Relaxed crystal structures

YPd (Pnma), relaxed in r2SCAN:
{"group": "Pnma", "cell": {"a": 7.004, "b": 4.594, "c": 5.533}, "sites": [["Y", "4c", 0.1843, 0.25, 0.1432], ["Pd", "4c", 0.04, 0.25, 0.652]]}

Y3Pd2 (P4/mbm), relaxed in r2SCAN:
{"group": "P4/mbm", "cell": {"a": 7.744, "c": 4.018}, "sites": [["Y", "2a", 0, 0, 0], ["Y", "4h", 0.1632, 0.6632, 0.5], ["Pd", "4g", 0.3667, 0.8667, 0]]}

YPd (Pnma), relaxed in r2SCAN:
{"group": "Pnma", "cell": {"a": 14.083, "b": 4.562, "c": 5.557}, "sites": [["Y", "4c", 0.2162, 0.25, 0.5289], ["Y", "4c", 0.9669, 0.25, 0.7564], ["Pd", "4c", 0.147, 0.25, 0.0384], ["Pd", "4c", 0.8941, 0.25, 0.2652]]}

YPd (P213), relaxed in r2SCAN:
{"group": "P2_13", "cell": {"a": 5.673}, "sites": [["Y", "4a", 0.193, 0.193, 0.193], ["Pd", "4a", 0.8095, 0.8095, 0.8095]]}
